Relaxed crystal structures

Cu2MoBr6 (C2/m), relaxed in r2SCAN+rVV10:
{"group": "C2/m", "cell": {"a": 6.659, "b": 10.99, "c": 6.624, "beta": 112.43}, "sites": [["Mo", "2a", 0, 0, 0], ["Cu", "4g", 0, 0.3281, 0], ["Br", "4i", 0.75, 0, 0.2206], ["Br", "8j", 0.24, 0.168, 0.2488]]}

Cu2ZrBr6 (C2/m), relaxed in r2SCAN+rVV10:
{"group": "C2/m", "cell": {"a": 6.291, "b": 12.17, "c": 6.496, "beta": 86.45}, "sites": [["Zr", "2a", 0, 0, 0], ["Cu", "4g", 0, 0.2548, 0], ["Br", "4i", 0.7079, 0, 0.2871], ["Br", "8j", 0.2142, 0.1507, 0.2208]]}
